Relaxed surfaces of MnFeB3 (Cmcm)

Miller indices refer to the conventional cell with roughly a = 2.9 Å, b = 17.8 Å, c = 3.0 Å. A slab's termination, or an adsorbate's site, needn't be the most stable one. Unless it was free, the lattice is the bulk crystal's, which may come from another functional.

A (131) slab with O added as an adsorbate (48 B, 16 Fe, 16 Mn and 1 O atoms, net moment 0.7 μB), relaxed in RPBE with the first 40 atoms held:
81
Lattice="8.392 0 0 1.1202 9.5639 0 0 0 21.1306" pbc="T T F"
B 3.68 2.185 5.98
B 7.876 2.185 5.98
B 3.76 8.762 6.046
B 7.956 8.762 6.046
Fe 1.478 2.584 6.178
Fe 5.674 2.584 6.178
B 2.609 5.917 6.178
B 6.805 5.917 6.178
B 2.605 0.855 6.331
B 6.801 0.855 6.331
Mn 0.481 0.057 6.375
Mn 4.677 0.057 6.375
B 2.604 7.596 6.434
B 6.8 7.596 6.434
Mn 4.692 6.775 6.5
Mn 8.888 6.775 6.5
B 1.484 4.696 6.638
B 5.68 4.696 6.638
Fe 3.577 4.184 6.678
Fe 7.773 4.184 6.678
B 1.548 1.401 7.846
B 5.744 1.401 7.846
B 1.59 8.075 7.915
B 5.786 8.075 7.915
Fe 3.596 1.909 8.07
Fe 7.792 1.909 8.07
B 4.686 5.272 8.079
B 8.882 5.272 8.079
Mn 3.68 8.899 8.301
Mn 7.876 8.899 8.301
Mn 2.593 6.109 8.444
Mn 6.789 6.109 8.444
B 0.467 0.151 8.545
B 4.663 0.151 8.545
Fe 1.511 3.523 8.623
Fe 5.707 3.523 8.623
B 4.694 6.923 8.676
B 8.89 6.923 8.676
B 3.593 4.032 8.769
B 7.789 4.032 8.769
B 3.587 0.738 9.866
B 7.784 0.736 9.859
Fe 1.48 1.247 10.014
Fe 5.664 1.243 10.006
B 3.612 7.406 9.956
B 7.806 7.41 9.95
B 2.525 4.614 10.099
B 6.721 4.622 10.074
Mn 1.516 8.221 10.185
Mn 5.709 8.216 10.177
Mn 4.619 5.434 10.32
Mn 8.832 5.431 10.326
Fe 7.781 2.857 10.548
B 3.618 9.057 10.549
B 7.808 9.06 10.544
Fe 3.572 2.862 10.612
B 2.523 6.254 10.724
B 6.715 6.263 10.705
B 1.447 3.356 10.787
B 5.647 3.355 10.754
Fe 7.788 0.566 11.945
B 1.492 0.063 11.973
B 5.698 0.07 11.994
Fe 3.62 0.569 11.958
Mn 3.608 7.552 12.129
Mn 7.808 7.559 12.119
B 4.643 3.93 12.168
B 8.728 3.926 12.224
Mn 6.691 4.73 12.218
B 1.495 6.731 12.196
B 5.706 6.736 12.199
Mn 2.505 4.723 12.328
Fe 5.719 2.184 12.441
B 1.492 8.408 12.449
Fe 1.429 2.141 12.486
B 5.698 8.408 12.452
B 7.696 2.587 12.648
B 4.565 5.558 12.576
B 8.714 5.571 12.571
B 3.608 2.547 12.859
O 2.674 3.097 13.716

A (131) slab with O added as an adsorbate (48 B, 16 Fe, 16 Mn and 1 O atoms, net moment 0.1 μB), relaxed in RPBE with the first 40 atoms held:
81
Lattice="8.392 0 0 1.1202 9.5639 0 0 0 21.1306" pbc="T T F"
B 3.68 2.185 5.98
B 7.876 2.185 5.98
B 3.76 8.762 6.046
B 7.956 8.762 6.046
Fe 1.478 2.584 6.178
Fe 5.674 2.584 6.178
B 2.609 5.917 6.178
B 6.805 5.917 6.178
B 2.605 0.855 6.331
B 6.801 0.855 6.331
Mn 0.481 0.057 6.375
Mn 4.677 0.057 6.375
B 2.604 7.596 6.434
B 6.8 7.596 6.434
Mn 4.692 6.775 6.5
Mn 8.888 6.775 6.5
B 1.484 4.696 6.638
B 5.68 4.696 6.638
Fe 3.577 4.184 6.678
Fe 7.773 4.184 6.678
B 1.548 1.401 7.846
B 5.744 1.401 7.846
B 1.59 8.075 7.915
B 5.786 8.075 7.915
Fe 3.596 1.909 8.07
Fe 7.792 1.909 8.07
B 4.686 5.272 8.079
B 8.882 5.272 8.079
Mn 3.68 8.899 8.301
Mn 7.876 8.899 8.301
Mn 2.593 6.109 8.444
Mn 6.789 6.109 8.444
B 0.467 0.151 8.545
B 4.663 0.151 8.545
Fe 1.511 3.523 8.623
Fe 5.707 3.523 8.623
B 4.694 6.923 8.676
B 8.89 6.923 8.676
B 3.593 4.032 8.769
B 7.789 4.032 8.769
B 3.591 0.736 9.857
B 7.788 0.732 9.863
B 3.613 7.412 9.949
Fe 1.477 1.242 10.006
Fe 5.671 1.241 10.011
B 7.813 7.41 9.966
B 2.529 4.609 10.086
B 6.721 4.609 10.093
Mn 1.516 8.216 10.19
Mn 5.711 8.219 10.177
Mn 4.633 5.434 10.324
Mn 8.813 5.435 10.366
B 3.621 9.063 10.546
Fe 3.598 2.852 10.567
Fe 7.775 2.853 10.557
B 7.819 9.056 10.559
B 6.723 6.25 10.708
B 2.53 6.25 10.701
B 1.45 3.357 10.777
B 5.644 3.36 10.787
Fe 3.618 0.581 11.949
B 1.511 0.065 11.991
B 5.71 0.063 12
Fe 7.812 0.572 11.956
B 1.547 6.733 12.103
B 5.654 6.75 12.081
Mn 3.627 7.568 12.131
B 8.813 3.87 12.203
Mn 7.791 7.569 12.2
B 4.6 3.913 12.319
Mn 2.521 4.712 12.259
Mn 6.712 4.713 12.308
B 5.685 8.414 12.442
Fe 1.541 2.166 12.469
Fe 5.728 2.179 12.458
B 1.515 8.396 12.45
B 7.726 2.575 12.649
B 4.538 5.576 12.571
B 3.531 2.579 12.66
B 8.844 5.531 12.817
O 7.816 5.972 13.62

A (131) slab with CO added as an adsorbate (48 B, 1 C, 16 Fe, 16 Mn and 1 O atoms, net moment 2 μB), relaxed in RPBE with the first 40 atoms held:
82
Lattice="8.392 0 0 1.1202 9.5639 0 0 0 21.1306" pbc="T T F"
B 3.68 2.185 5.98
B 7.876 2.185 5.98
B 3.76 8.762 6.046
B 7.956 8.762 6.046
Fe 1.478 2.584 6.178
Fe 5.674 2.584 6.178
B 2.609 5.917 6.178
B 6.805 5.917 6.178
B 2.605 0.855 6.331
B 6.801 0.855 6.331
Mn 0.481 0.057 6.375
Mn 4.677 0.057 6.375
B 2.604 7.596 6.434
B 6.8 7.596 6.434
Mn 4.692 6.775 6.5
Mn 8.888 6.775 6.5
B 1.484 4.696 6.638
B 5.68 4.696 6.638
Fe 3.577 4.184 6.678
Fe 7.773 4.184 6.678
B 1.548 1.401 7.846
B 5.744 1.401 7.846
B 1.59 8.075 7.915
B 5.786 8.075 7.915
Fe 3.596 1.909 8.07
Fe 7.792 1.909 8.07
B 4.686 5.272 8.079
B 8.882 5.272 8.079
Mn 3.68 8.899 8.301
Mn 7.876 8.899 8.301
Mn 2.593 6.109 8.444
Mn 6.789 6.109 8.444
B 0.467 0.151 8.545
B 4.663 0.151 8.545
Fe 1.511 3.523 8.623
Fe 5.707 3.523 8.623
B 4.694 6.923 8.676
B 8.89 6.923 8.676
B 3.593 4.032 8.769
B 7.789 4.032 8.769
B 3.588 0.738 9.863
B 7.786 0.728 9.858
Fe 5.673 1.243 10.008
Fe 1.475 1.255 10.039
B 3.612 7.41 9.955
B 7.806 7.405 9.954
B 2.522 4.623 10.077
B 6.722 4.606 10.088
Mn 1.515 8.22 10.178
Mn 5.712 8.216 10.181
Mn 4.625 5.423 10.331
Mn 8.82 5.433 10.319
B 7.81 9.055 10.547
Fe 3.574 2.865 10.55
Fe 7.812 2.852 10.574
B 3.617 9.06 10.557
B 6.72 6.249 10.713
B 2.522 6.258 10.71
B 1.449 3.394 10.783
B 5.634 3.356 10.784
Fe 7.805 0.561 11.946
B 1.512 0.085 12.042
B 5.702 0.063 11.989
Fe 3.619 0.572 11.952
Mn 3.615 7.552 12.13
Mn 7.814 7.551 12.126
Mn 2.504 4.722 12.239
Mn 6.709 4.703 12.243
B 1.506 6.728 12.188
B 5.706 6.726 12.193
B 4.582 3.902 12.293
B 8.789 3.918 12.273
B 1.516 8.4 12.447
Fe 1.489 2.173 12.527
Fe 5.731 2.174 12.46
B 5.704 8.403 12.453
B 3.513 2.568 12.616
B 4.55 5.56 12.582
B 8.734 5.568 12.579
B 7.72 2.571 12.651
C 1.547 2.048 14.297
O 1.584 1.989 15.456

A (131) slab (48 B, 16 Fe and 16 Mn atoms), relaxed in RPBE with the first 40 atoms held:
80
Lattice="8.392 0 0 1.1202 9.5639 0 0 0 21.1306" pbc="T T F"
B 3.68 2.185 5.98
B 7.876 2.185 5.98
B 3.76 8.762 6.046
B 7.956 8.762 6.046
Fe 1.478 2.584 6.178
Fe 5.674 2.584 6.178
B 2.609 5.917 6.178
B 6.805 5.917 6.178
B 2.605 0.855 6.331
B 6.801 0.855 6.331
Mn 0.481 0.057 6.375
Mn 4.677 0.057 6.375
B 2.604 7.596 6.434
B 6.8 7.596 6.434
Mn 4.692 6.775 6.5
Mn 8.888 6.775 6.5
B 1.484 4.696 6.638
B 5.68 4.696 6.638
Fe 3.577 4.184 6.678
Fe 7.773 4.184 6.678
B 1.548 1.401 7.846
B 5.744 1.401 7.846
B 1.59 8.075 7.915
B 5.786 8.075 7.915
Fe 3.596 1.909 8.07
Fe 7.792 1.909 8.07
B 4.686 5.272 8.079
B 8.882 5.272 8.079
Mn 3.68 8.899 8.301
Mn 7.876 8.899 8.301
Mn 2.593 6.109 8.444
Mn 6.789 6.109 8.444
B 0.467 0.151 8.545
B 4.663 0.151 8.545
Fe 1.511 3.523 8.623
Fe 5.707 3.523 8.623
B 4.694 6.923 8.676
B 8.89 6.923 8.676
B 3.593 4.032 8.769
B 7.789 4.032 8.769
B 3.591 0.734 9.861
B 7.787 0.735 9.861
Fe 1.478 1.243 10.008
Fe 5.674 1.244 10.008
B 3.611 7.407 9.955
B 7.807 7.407 9.955
B 2.522 4.615 10.086
B 6.718 4.615 10.086
Mn 1.517 8.221 10.187
Mn 5.712 8.22 10.186
Mn 4.626 5.431 10.331
Mn 8.822 5.431 10.331
Fe 3.588 2.858 10.562
Fe 7.785 2.858 10.562
B 3.618 9.058 10.551
B 7.814 9.059 10.551
B 2.52 6.255 10.716
B 6.716 6.255 10.716
B 1.44 3.365 10.785
B 5.636 3.365 10.785
B 1.505 0.069 11.992
B 5.7 0.07 11.992
Fe 3.608 0.582 11.952
Fe 7.804 0.582 11.952
Mn 3.613 7.555 12.131
Mn 7.809 7.555 12.131
B 1.505 6.735 12.196
B 5.701 6.735 12.195
B 4.579 3.912 12.301
B 8.775 3.912 12.302
Mn 2.507 4.71 12.255
Mn 6.703 4.71 12.254
Fe 1.512 2.183 12.454
Fe 5.708 2.183 12.455
B 1.499 8.413 12.453
B 5.695 8.413 12.453
B 4.545 5.569 12.586
B 8.74 5.569 12.586
B 3.506 2.581 12.652
B 7.701 2.582 12.652

A (131) slab with H added as an adsorbate (60 B, 20 Fe, 1 H and 20 Mn atoms, net moment 0.7 μB), relaxed in r2SCAN with the first 50 atoms held:
101
Lattice="8.3632 0 0 1.0994 9.5377 0 0 0 23.1016" pbc="T T F"
B 1.543 1.461 5.955
B 5.725 1.461 5.955
B 1.586 8.059 6.018
B 5.767 8.059 6.018
Fe 3.52 1.906 6.153
Fe 7.701 1.906 6.153
B 4.652 5.219 6.17
B 8.833 5.219 6.17
B 0.455 0.166 6.329
B 4.637 0.166 6.329
Mn 3.599 8.941 6.292
Mn 7.781 8.941 6.292
Mn 2.519 6.086 6.432
Mn 6.701 6.086 6.432
B 4.64 6.887 6.422
B 8.821 6.887 6.422
Fe 1.449 3.462 6.667
Fe 5.631 3.462 6.667
B 3.551 4.021 6.67
B 7.733 4.021 6.67
B 3.604 0.716 7.841
B 7.785 0.716 7.841
B 3.624 7.381 7.89
B 7.805 7.381 7.89
Fe 1.462 1.247 8.059
Fe 5.643 1.247 8.059
B 2.551 4.575 8.073
B 6.733 4.575 8.073
Mn 1.519 8.209 8.265
Mn 5.701 8.209 8.265
Mn 4.637 5.409 8.426
Mn 8.819 5.409 8.426
B 3.635 9.006 8.528
B 7.816 9.006 8.528
Fe 3.599 2.82 8.626
Fe 7.781 2.82 8.626
B 2.567 6.219 8.656
B 6.748 6.219 8.656
B 1.501 3.339 8.808
B 5.682 3.339 8.808
B 1.478 0.036 9.839
B 5.66 0.036 9.839
B 1.506 6.702 9.939
B 5.688 6.702 9.939
Fe 3.542 0.577 10.002
Fe 7.724 0.577 10.002
B 4.627 3.904 10.098
B 8.808 3.904 10.098
Mn 3.594 7.511 10.226
Mn 7.775 7.511 10.226
Mn 2.535 4.724 10.383
Mn 6.723 4.727 10.386
B 1.504 8.335 10.498
B 5.687 8.335 10.5
Fe 1.485 2.129 10.608
Fe 5.672 2.127 10.594
B 4.626 5.535 10.661
B 8.807 5.534 10.667
B 3.552 2.662 10.76
B 7.737 2.668 10.768
B 4.632 8.898 11.79
B 8.815 8.9 11.788
B 3.568 6.016 11.944
B 7.746 6.022 11.949
Fe 2.535 9.413 11.972
Fe 6.713 9.422 11.968
B 2.5 3.23 12.08
B 6.675 3.231 12.078
Mn 1.496 6.827 12.175
Mn 5.676 6.83 12.171
Mn 4.613 4.03 12.336
Mn 8.781 4.049 12.405
Fe 3.571 1.446 12.54
Fe 7.753 1.451 12.536
B 3.585 7.661 12.523
B 7.759 7.675 12.503
B 5.606 1.97 12.747
B 2.515 4.855 12.719
B 6.686 4.855 12.724
B 1.436 1.978 12.762
B 2.587 8.205 13.927
B 6.767 8.217 13.926
Fe 4.693 8.769 13.928
Fe 8.874 8.763 13.925
B 0.427 2.497 14.224
B 1.516 5.335 14.159
B 5.665 5.349 14.152
Mn 3.626 6.157 14.166
Mn 7.793 6.213 14.167
B 4.587 2.519 14.281
Mn 6.698 3.239 14.319
Mn 2.554 3.281 14.317
Fe 5.713 0.78 14.438
B 1.5 7.003 14.435
B 5.664 7.016 14.427
Fe 1.528 0.77 14.453
B 3.505 1.226 14.646
B 7.692 1.212 14.64
B 4.555 4.168 14.584
B 8.822 4.126 14.76
H 8.153 4.398 15.749

A (131) slab with H added as an adsorbate (60 B, 20 Fe, 1 H and 20 Mn atoms, net moment 0.3 μB), relaxed in r2SCAN with the first 50 atoms held:
101
Lattice="8.3632 0 0 1.0994 9.5377 0 0 0 23.1016" pbc="T T F"
B 1.543 1.461 5.955
B 5.725 1.461 5.955
B 1.586 8.059 6.018
B 5.767 8.059 6.018
Fe 3.52 1.906 6.153
Fe 7.701 1.906 6.153
B 4.652 5.219 6.17
B 8.833 5.219 6.17
B 0.455 0.166 6.329
B 4.637 0.166 6.329
Mn 3.599 8.941 6.292
Mn 7.781 8.941 6.292
Mn 2.519 6.086 6.432
Mn 6.701 6.086 6.432
B 4.64 6.887 6.422
B 8.821 6.887 6.422
Fe 1.449 3.462 6.667
Fe 5.631 3.462 6.667
B 3.551 4.021 6.67
B 7.733 4.021 6.67
B 3.604 0.716 7.841
B 7.785 0.716 7.841
B 3.624 7.381 7.89
B 7.805 7.381 7.89
Fe 1.462 1.247 8.059
Fe 5.643 1.247 8.059
B 2.551 4.575 8.073
B 6.733 4.575 8.073
Mn 1.519 8.209 8.265
Mn 5.701 8.209 8.265
Mn 4.637 5.409 8.426
Mn 8.819 5.409 8.426
B 3.635 9.006 8.528
B 7.816 9.006 8.528
Fe 3.599 2.82 8.626
Fe 7.781 2.82 8.626
B 2.567 6.219 8.656
B 6.748 6.219 8.656
B 1.501 3.339 8.808
B 5.682 3.339 8.808
B 1.478 0.036 9.839
B 5.66 0.036 9.839
B 1.506 6.702 9.939
B 5.688 6.702 9.939
Fe 3.542 0.577 10.002
Fe 7.724 0.577 10.002
B 4.627 3.904 10.098
B 8.808 3.904 10.098
Mn 3.594 7.511 10.226
Mn 7.775 7.511 10.226
Mn 2.538 4.727 10.376
Mn 6.718 4.725 10.368
B 1.506 8.336 10.501
B 5.688 8.336 10.504
Fe 1.489 2.123 10.601
Fe 5.671 2.125 10.601
B 4.625 5.537 10.66
B 8.806 5.536 10.658
B 3.552 2.665 10.76
B 7.736 2.658 10.77
B 4.632 8.901 11.794
B 8.81 8.903 11.787
B 3.566 6.017 11.944
B 7.744 6.02 11.935
Fe 2.531 9.415 11.979
Fe 6.714 9.42 11.986
B 2.492 3.233 12.07
B 6.675 3.237 12.067
Mn 1.495 6.823 12.167
Mn 5.676 6.831 12.17
Mn 4.608 4.028 12.332
Mn 8.789 4.028 12.34
Fe 3.564 1.457 12.535
B 3.583 7.66 12.527
B 7.76 7.659 12.516
Fe 7.732 1.453 12.578
B 2.507 4.856 12.706
B 6.679 4.871 12.689
B 1.419 1.982 12.76
B 5.613 1.981 12.756
B 2.586 8.209 13.928
B 6.763 8.217 13.913
Fe 8.885 8.749 13.903
Fe 4.685 8.773 13.931
B 1.493 5.346 14.172
B 5.669 5.357 14.173
Mn 3.612 6.152 14.164
Mn 7.795 6.151 14.16
B 0.405 2.529 14.272
B 4.578 2.538 14.259
Mn 2.53 3.299 14.307
Mn 6.706 3.351 14.285
Fe 1.531 0.783 14.446
B 1.487 7.009 14.427
B 5.665 7.022 14.425
Fe 5.69 0.784 14.468
B 3.501 1.241 14.648
B 4.538 4.184 14.574
B 8.729 4.176 14.584
B 7.717 1.213 14.717
H 6.953 1.089 15.726

A (131) slab with Cl added as an adsorbate (60 B, 1 Cl, 20 Fe and 20 Mn atoms, net moment 0.6 μB), relaxed in r2SCAN with the first 50 atoms held:
101
Lattice="8.3632 0 0 1.0994 9.5377 0 0 0 23.1016" pbc="T T F"
B 1.543 1.461 5.955
B 5.725 1.461 5.955
B 1.586 8.059 6.018
B 5.767 8.059 6.018
Fe 3.52 1.906 6.153
Fe 7.701 1.906 6.153
B 4.652 5.219 6.17
B 8.833 5.219 6.17
B 0.455 0.166 6.329
B 4.637 0.166 6.329
Mn 3.599 8.941 6.292
Mn 7.781 8.941 6.292
Mn 2.519 6.086 6.432
Mn 6.701 6.086 6.432
B 4.64 6.887 6.422
B 8.821 6.887 6.422
Fe 1.449 3.462 6.667
Fe 5.631 3.462 6.667
B 3.551 4.021 6.67
B 7.733 4.021 6.67
B 3.604 0.716 7.841
B 7.785 0.716 7.841
B 3.624 7.381 7.89
B 7.805 7.381 7.89
Fe 1.462 1.247 8.059
Fe 5.643 1.247 8.059
B 2.551 4.575 8.073
B 6.733 4.575 8.073
Mn 1.519 8.209 8.265
Mn 5.701 8.209 8.265
Mn 4.637 5.409 8.426
Mn 8.819 5.409 8.426
B 3.635 9.006 8.528
B 7.816 9.006 8.528
Fe 3.599 2.82 8.626
Fe 7.781 2.82 8.626
B 2.567 6.219 8.656
B 6.748 6.219 8.656
B 1.501 3.339 8.808
B 5.682 3.339 8.808
B 1.478 0.036 9.839
B 5.66 0.036 9.839
B 1.506 6.702 9.939
B 5.688 6.702 9.939
Fe 3.542 0.577 10.002
Fe 7.724 0.577 10.002
B 4.627 3.904 10.098
B 8.808 3.904 10.098
Mn 3.594 7.511 10.226
Mn 7.775 7.511 10.226
Mn 2.535 4.725 10.383
Mn 6.724 4.727 10.384
B 1.505 8.336 10.499
B 5.687 8.335 10.5
Fe 1.487 2.127 10.609
Fe 5.677 2.127 10.6
B 4.626 5.536 10.661
B 8.806 5.536 10.666
B 3.555 2.662 10.761
B 7.739 2.669 10.77
B 4.631 8.897 11.79
B 8.815 8.9 11.788
B 3.565 6.017 11.944
B 7.745 6.023 11.951
Fe 2.534 9.414 11.973
Fe 6.714 9.422 11.968
B 2.501 3.228 12.078
B 6.679 3.232 12.086
Mn 1.491 6.827 12.177
Mn 5.673 6.83 12.168
Mn 4.612 4.031 12.331
Mn 8.779 4.048 12.386
Fe 3.577 1.444 12.537
Fe 7.754 1.454 12.54
B 3.584 7.66 12.522
B 7.759 7.676 12.504
B 2.511 4.854 12.719
B 6.69 4.857 12.732
B 1.436 1.98 12.769
B 5.611 1.969 12.754
B 2.589 8.205 13.928
B 6.768 8.218 13.926
Fe 4.699 8.768 13.924
Fe 8.875 8.765 13.924
B 5.653 5.355 14.117
B 0.434 2.494 14.224
B 1.52 5.333 14.159
Mn 3.628 6.159 14.167
Mn 7.797 6.223 14.178
B 4.592 2.516 14.271
Mn 6.694 3.236 14.335
Mn 2.567 3.27 14.306
Fe 5.72 0.776 14.441
B 1.504 7.003 14.438
B 5.661 7.018 14.419
Fe 1.534 0.762 14.462
B 3.514 1.221 14.643
B 7.704 1.21 14.641
B 4.553 4.167 14.565
B 0.525 4.106 14.8
Cl 7.956 4.437 16.387

A (131) slab (60 B, 20 Fe and 20 Mn atoms), relaxed in r2SCAN with the first 50 atoms held:
100
Lattice="8.3632 0 0 1.0994 9.5377 0 0 0 23.1016" pbc="T T F"
B 1.543 1.461 5.955
B 5.725 1.461 5.955
B 1.586 8.059 6.018
B 5.767 8.059 6.018
Fe 3.52 1.906 6.153
Fe 7.701 1.906 6.153
B 4.652 5.219 6.17
B 8.833 5.219 6.17
B 0.455 0.166 6.329
B 4.637 0.166 6.329
Mn 3.599 8.941 6.292
Mn 7.781 8.941 6.292
Mn 2.519 6.086 6.432
Mn 6.701 6.086 6.432
B 4.64 6.887 6.422
B 8.821 6.887 6.422
Fe 1.449 3.462 6.667
Fe 5.631 3.462 6.667
B 3.551 4.021 6.67
B 7.733 4.021 6.67
B 3.604 0.716 7.841
B 7.785 0.716 7.841
B 3.624 7.381 7.89
B 7.805 7.381 7.89
Fe 1.462 1.247 8.059
Fe 5.643 1.247 8.059
B 2.551 4.575 8.073
B 6.733 4.575 8.073
Mn 1.519 8.209 8.265
Mn 5.701 8.209 8.265
Mn 4.637 5.409 8.426
Mn 8.819 5.409 8.426
B 3.635 9.006 8.528
B 7.816 9.006 8.528
Fe 3.599 2.82 8.626
Fe 7.781 2.82 8.626
B 2.567 6.219 8.656
B 6.748 6.219 8.656
B 1.501 3.339 8.808
B 5.682 3.339 8.808
B 1.478 0.036 9.839
B 5.66 0.036 9.839
B 1.506 6.702 9.939
B 5.688 6.702 9.939
Fe 3.542 0.577 10.002
Fe 7.724 0.577 10.002
B 4.627 3.904 10.098
B 8.808 3.904 10.098
Mn 3.594 7.511 10.226
Mn 7.775 7.511 10.226
Mn 2.538 4.728 10.377
Mn 6.72 4.728 10.377
B 1.505 8.335 10.504
B 5.687 8.335 10.504
Fe 1.49 2.124 10.601
Fe 5.673 2.124 10.6
B 4.625 5.537 10.662
B 8.807 5.537 10.662
B 3.554 2.664 10.761
B 7.736 2.664 10.762
B 4.631 8.899 11.793
B 8.813 8.899 11.795
B 3.566 6.019 11.946
B 7.748 6.019 11.947
Fe 2.534 9.419 11.975
Fe 6.716 9.419 11.975
B 2.498 3.233 12.073
B 6.68 3.233 12.073
Mn 1.494 6.83 12.175
Mn 5.677 6.83 12.176
Mn 4.613 4.029 12.337
Mn 8.795 4.03 12.337
Fe 3.572 1.453 12.543
Fe 7.755 1.453 12.543
B 3.582 7.663 12.528
B 7.763 7.662 12.529
B 2.508 4.857 12.711
B 6.69 4.857 12.711
B 1.429 1.984 12.761
B 5.612 1.984 12.761
B 2.583 8.216 13.93
B 6.764 8.216 13.932
Fe 4.685 8.776 13.934
Fe 8.866 8.775 13.934
B 1.495 5.35 14.181
B 5.677 5.35 14.181
Mn 3.616 6.153 14.17
Mn 7.798 6.152 14.171
B 0.398 2.534 14.27
B 4.581 2.534 14.274
Mn 2.535 3.296 14.31
Mn 6.717 3.297 14.31
Fe 1.516 0.793 14.448
Fe 5.695 0.794 14.449
B 1.482 7.019 14.431
B 5.664 7.018 14.432
B 3.493 1.239 14.646
B 7.673 1.239 14.646
B 4.55 4.178 14.583
B 8.731 4.178 14.582

A (131) slab with H added as an adsorbate (48 B, 16 Fe, 1 H and 16 Mn atoms, net moment 0.2 μB), relaxed in RPBE with the first 40 atoms held:
81
Lattice="8.392 0 0 1.1202 9.5639 0 0 0 21.1306" pbc="T T F"
B 3.68 2.185 5.98
B 7.876 2.185 5.98
B 3.76 8.762 6.046
B 7.956 8.762 6.046
Fe 1.478 2.584 6.178
Fe 5.674 2.584 6.178
B 2.609 5.917 6.178
B 6.805 5.917 6.178
B 2.605 0.855 6.331
B 6.801 0.855 6.331
Mn 0.481 0.057 6.375
Mn 4.677 0.057 6.375
B 2.604 7.596 6.434
B 6.8 7.596 6.434
Mn 4.692 6.775 6.5
Mn 8.888 6.775 6.5
B 1.484 4.696 6.638
B 5.68 4.696 6.638
Fe 3.577 4.184 6.678
Fe 7.773 4.184 6.678
B 1.548 1.401 7.846
B 5.744 1.401 7.846
B 1.59 8.075 7.915
B 5.786 8.075 7.915
Fe 3.596 1.909 8.07
Fe 7.792 1.909 8.07
B 4.686 5.272 8.079
B 8.882 5.272 8.079
Mn 3.68 8.899 8.301
Mn 7.876 8.899 8.301
Mn 2.593 6.109 8.444
Mn 6.789 6.109 8.444
B 0.467 0.151 8.545
B 4.663 0.151 8.545
Fe 1.511 3.523 8.623
Fe 5.707 3.523 8.623
B 4.694 6.923 8.676
B 8.89 6.923 8.676
B 3.593 4.032 8.769
B 7.789 4.032 8.769
B 3.591 0.735 9.861
B 7.787 0.737 9.858
Fe 1.477 1.242 10.01
Fe 5.673 1.245 10.015
B 3.612 7.406 9.953
B 7.807 7.41 9.95
B 2.519 4.615 10.084
B 6.715 4.618 10.08
Mn 1.521 8.211 10.176
Mn 5.709 8.223 10.181
Mn 4.618 5.428 10.324
Mn 8.82 5.429 10.331
B 3.619 9.057 10.549
B 7.815 9.058 10.545
Fe 3.59 2.863 10.562
Fe 7.767 2.861 10.597
B 2.52 6.254 10.712
B 6.709 6.267 10.699
B 1.434 3.361 10.783
B 5.642 3.366 10.782
Fe 3.611 0.582 11.946
Fe 7.821 0.557 11.938
B 1.512 0.064 11.991
B 5.703 0.072 11.985
Mn 3.612 7.554 12.125
Mn 7.811 7.556 12.123
Mn 2.5 4.712 12.249
Mn 6.682 4.767 12.221
B 1.504 6.727 12.192
B 5.697 6.744 12.193
B 4.576 3.917 12.29
B 8.778 3.909 12.275
B 1.508 8.402 12.447
B 5.697 8.419 12.449
Fe 1.527 2.175 12.457
Fe 5.704 2.179 12.47
B 4.536 5.576 12.575
B 8.736 5.564 12.584
B 3.514 2.581 12.659
B 7.742 2.56 12.724
H 6.934 2.51 13.727

A (131) slab with H added as an adsorbate (48 B, 16 Fe, 1 H and 16 Mn atoms, net moment 0.5 μB), relaxed in RPBE with the first 40 atoms held:
81
Lattice="8.392 0 0 1.1202 9.5639 0 0 0 21.1306" pbc="T T F"
B 3.68 2.185 5.98
B 7.876 2.185 5.98
B 3.76 8.762 6.046
B 7.956 8.762 6.046
Fe 1.478 2.584 6.178
Fe 5.674 2.584 6.178
B 2.609 5.917 6.178
B 6.805 5.917 6.178
B 2.605 0.855 6.331
B 6.801 0.855 6.331
Mn 0.481 0.057 6.375
Mn 4.677 0.057 6.375
B 2.604 7.596 6.434
B 6.8 7.596 6.434
Mn 4.692 6.775 6.5
Mn 8.888 6.775 6.5
B 1.484 4.696 6.638
B 5.68 4.696 6.638
Fe 3.577 4.184 6.678
Fe 7.773 4.184 6.678
B 1.548 1.401 7.846
B 5.744 1.401 7.846
B 1.59 8.075 7.915
B 5.786 8.075 7.915
Fe 3.596 1.909 8.07
Fe 7.792 1.909 8.07
B 4.686 5.272 8.079
B 8.882 5.272 8.079
Mn 3.68 8.899 8.301
Mn 7.876 8.899 8.301
Mn 2.593 6.109 8.444
Mn 6.789 6.109 8.444
B 0.467 0.151 8.545
B 4.663 0.151 8.545
Fe 1.511 3.523 8.623
Fe 5.707 3.523 8.623
B 4.694 6.923 8.676
B 8.89 6.923 8.676
B 3.593 4.032 8.769
B 7.789 4.032 8.769
B 3.592 0.739 9.859
B 7.785 0.734 9.859
Fe 1.473 1.246 10.003
Fe 5.672 1.241 10.004
B 3.61 7.41 9.952
B 7.809 7.407 9.952
B 2.523 4.615 10.087
B 6.72 4.614 10.086
Mn 1.513 8.218 10.179
Mn 5.714 8.217 10.188
Mn 8.824 5.435 10.329
Mn 4.622 5.444 10.4
B 3.615 9.071 10.534
B 7.815 9.057 10.548
Fe 3.589 2.858 10.55
Fe 7.779 2.854 10.558
B 2.523 6.253 10.723
B 6.72 6.252 10.714
B 1.433 3.349 10.772
B 5.641 3.365 10.784
Fe 3.617 0.578 11.948
Fe 7.812 0.573 11.944
B 1.508 0.07 11.991
B 5.702 0.058 11.99
B 5.711 6.72 12.149
Mn 3.596 7.617 12.096
Mn 7.818 7.552 12.126
B 4.602 3.894 12.244
Mn 2.474 4.661 12.245
B 1.504 6.73 12.175
B 8.784 3.897 12.31
Mn 6.735 4.699 12.256
Fe 1.526 2.172 12.448
B 1.502 8.409 12.447
B 5.7 8.393 12.448
Fe 5.721 2.167 12.457
B 3.519 2.579 12.641
B 8.748 5.559 12.586
B 7.714 2.568 12.651
B 4.649 5.522 12.831
H 4.222 5.738 13.952
